Relaxed surfaces of AgReO4 (I41/a)

Miller indices refer to the conventional cell with roughly a = 5.5 Å, c = 11.9 Å. A slab's termination, or an adsorbate's site, needn't be the most stable one. Unless it was free, the lattice is the bulk crystal's, which may come from another functional.

A (101) slab (6 Ag, 24 O and 6 Re atoms), relaxed in r2SCAN:
36
Lattice="5.3698 0 0 -2.6849 6.3766 0 0 0 27.9142" pbc="T T F"
O 2.635 3.162 7.241
Ag 4.076 1.257 7.589
O 0.91 5.367 7.577
O -1.877 6.238 8.166
Re 1.502 3.913 8.306
O 0.151 2.838 8.542
O 2.608 1.449 9.547
Re 1.419 0.191 9.739
O 2.239 4.269 9.844
O -0.482 5.166 10.413
O 0.102 0.732 10.747
Ag 4.104 2.85 10.909
Ag 1.394 5.404 12.088
O 2.563 1.073 12.288
O 0.618 3.085 12.634
O 3.301 3.929 13.023
Re 1.337 1.673 13.356
O 0.098 0.484 13.596
O -0.098 5.487 14.318
Re -1.337 4.297 14.558
O 2.069 2.041 14.891
O -0.618 2.885 15.28
O 2.807 4.898 15.626
Ag 3.976 0.566 15.827
Ag 1.266 3.121 17.005
O -0.102 5.238 17.167
O 0.482 0.804 17.502
O 3.131 1.701 18.07
Re -1.419 5.779 18.175
O 2.762 4.522 18.367
O -0.151 3.132 19.372
Re 3.867 2.057 19.608
O -0.808 6.109 19.748
O 4.459 0.603 20.337
Ag 1.294 4.714 20.325
O 2.734 2.809 20.673

A (112) slab (8 Ag, 32 O and 8 Re atoms), relaxed in r2SCAN:
48
Lattice="6.9188 0 0 0 7.5941 0 0 0 27.4412" pbc="T T F"
O 3.663 0.844 7.172
O 6.813 0.324 8.011
O 2.072 6.212 8.412
O 6.365 5.17 8.595
Re 3.806 1.127 8.837
Re 0.45 6.564 8.911
O 4.822 2.543 9.052
Ag 0.264 2.771 9.087
Ag 3.957 4.943 9.105
O 2.223 1.498 9.481
O 4.477 7.317 9.633
O 1.666 4.365 10.464
O 0.402 6.976 10.611
O 4.605 4.278 11.347
O 6.773 2.498 11.554
O 4.17 1.498 11.861
Ag 5.206 6.692 12.043
Ag 1.746 0.93 12.07
Re 5.193 2.866 12.173
Re 1.731 4.748 12.156
O 2.748 6.145 12.361
O 0.153 5.103 12.786
O 2.376 3.37 12.995
O 6.512 0.607 13.563
O 5.241 3.19 13.878
O 2.459 0.427 14.446
O 4.682 6.288 14.655
O 2.087 5.246 15.081
Re 6.561 0.931 15.269
Re 3.104 6.643 15.285
Ag 3.089 2.867 15.371
Ag 6.548 4.699 15.398
O 0.665 2.3 15.58
O 4.981 1.299 15.887
O 0.23 7.113 16.094
O 4.433 4.415 16.83
O 3.169 7.026 16.977
O 0.358 4.074 17.808
O 2.612 2.299 17.96
Ag 0.878 6.448 18.336
Ag 4.571 1.026 18.354
O 0.013 1.254 18.389
Re 4.385 4.827 18.53
Re 1.029 2.671 18.605
O 5.388 6.221 18.846
O 2.763 5.179 19.029
O 4.941 3.473 19.43
O 1.172 2.953 20.269

A (123) slab (12 Ag, 48 O and 12 Re atoms), relaxed in r2SCAN with the first 28 atoms held:
72
Lattice="6.9188 0 0 -2.0838 11.8251 0 0 0 28.3039" pbc="T T F"
Ag -0.02 4.873 11.859
O 0.604 7.418 12.019
O 2.815 0.5 12.208
Ag 3.439 3.044 12.368
O 0.996 2.618 12.736
Re -0.02 1.216 12.878
O 3.497 7.503 12.89
O 2.938 10.7 12.884
O 5.316 1.727 13.381
O 4.756 4.925 13.375
Re 1.355 11.212 13.388
O 0.339 9.81 13.529
Ag 4.815 9.383 13.897
O 0.604 0.103 14.057
O 0.731 5.009 14.247
Ag 1.355 7.554 14.407
O -1.088 7.127 14.774
O 3.497 0.187 14.929
O 2.938 3.385 14.922
Re 4.815 5.725 14.916
Re 1.355 3.896 15.426
O 3.232 6.237 15.42
O 2.673 9.434 15.414
O 0.339 2.494 15.568
Ag 4.815 2.068 15.936
O 5.439 4.612 16.096
O -1.353 9.519 16.285
Ag 1.355 0.239 16.445
O 2.29 3.215 7.197
O 5.223 2.882 8.031
O 3.488 5.3 8.622
Re 2.373 3.963 8.715
Ag 5.725 5.483 8.656
O 0.483 1.404 8.876
O 0.788 4.571 9.123
Re 5.791 1.885 9.301
O -0.152 7.696 9.277
O 4.758 0.469 9.421
Ag 2.33 0.413 9.866
O 2.902 2.807 9.923
O 2.854 7.794 10.181
Ag 3.384 10.248 10.469
O 0.96 9.92 10.575
O 5.768 2.857 10.754
Re -0.027 8.495 10.791
O 5.074 6.205 10.929
O 5.316 9.076 11.254
O -0.063 0.37 11.363
Re 3.456 6.685 11.358
O 2.45 5.27 11.47
O 3.72 11.667 16.834
O 1.398 4.742 16.941
Re 2.714 10.252 16.946
O 0.854 7.861 17.05
O 1.096 10.732 17.375
O 2.485 2.255 17.55
Re -0.722 8.442 17.513
O 5.209 7.017 17.729
Ag 2.785 6.689 17.834
O 3.315 9.143 18.123
O 5.352 2.305 18.38
Ag 5.924 4.699 18.438
O 3.495 4.643 18.883
Re 2.462 3.227 19.003
O -0.597 9.241 19.026
O 0.547 0.541 19.181
O 0.852 3.708 19.428
Re 5.88 1.149 19.588
Ag 0.445 11.454 19.648
O 2.682 11.638 19.682
O 3.031 2.23 20.273
O 5.964 1.897 21.107

A (213) slab (12 Ag, 48 O and 12 Re atoms), relaxed in r2SCAN with the first 32 atoms held:
72
Lattice="6.9188 0 0 2.0838 11.8251 0 0 0 27.6685" pbc="T T F"
O 4.438 7.519 11.465
Ag 7.273 10.911 11.541
O 4.83 10.355 11.635
O 2.231 9.259 11.727
O 6.771 2.566 11.865
O 4.173 1.47 11.957
Ag 1.73 0.914 12.051
O 4.565 4.306 12.126
O 7.331 7.141 12.255
Re 5.189 2.743 12.56
Re 1.73 4.572 13.07
O 6.507 0.174 13.375
O 2.354 3.01 13.504
Ag 5.189 6.401 13.579
O 2.746 5.845 13.673
O 7.066 4.749 13.765
O 6.771 9.881 13.903
O 4.173 8.785 13.995
Ag 1.73 8.23 14.089
O 4.565 11.621 14.165
O 5.247 2.632 14.293
Re 5.189 10.059 14.599
Re 6.565 0.062 15.108
O 6.507 7.49 15.414
O 2.354 10.325 15.542
Ag 3.105 1.891 15.618
O 0.662 1.336 15.712
O 4.982 0.24 15.804
O 4.688 5.372 15.942
O 2.089 4.276 16.034
Ag 6.565 3.72 16.128
O 2.481 7.111 16.203
O 3.39 2.235 7.24
O 8.077 10.731 7.75
O 3.846 11.59 7.828
O 6.627 1.659 8.05
Ag 5.798 10.282 8.319
Re 0.174 0.042 8.455
Re 3.615 2.083 8.914
O 4.311 0.539 9.315
O 3.787 9.209 9.312
O 4.634 3.409 9.455
Ag 7.049 3.563 9.567
O 2.072 2.226 9.715
O 6.36 5.907 9.847
O 2.031 7 9.881
O 6.727 8.706 9.96
Ag 3.854 5.528 10.15
O 2.288 11.684 10.198
Re 7.347 7.18 10.508
Re 3.81 9.083 11.028
O 1.657 4.692 11.341
O 5.261 9.939 16.328
Re 3.109 5.547 16.64
Re 6.491 7.45 17.16
O 4.631 2.947 17.47
Ag 3.065 9.103 17.519
O 7.11 5.925 17.708
O 4.888 7.63 17.788
O 7.477 8.724 17.821
O 2.763 0.579 17.953
Ag 6.789 11.067 18.101
O 2.285 11.221 18.213
O 0.524 2.267 18.354
O 3.132 5.422 18.357
Re 1.22 0.722 18.754
Re 4.661 2.764 19.214
Ag 1.121 4.349 19.35
O 5.127 1.147 19.619
O 3.073 3.04 19.841
O 5.76 3.9 19.918
O 1.445 0.571 20.429
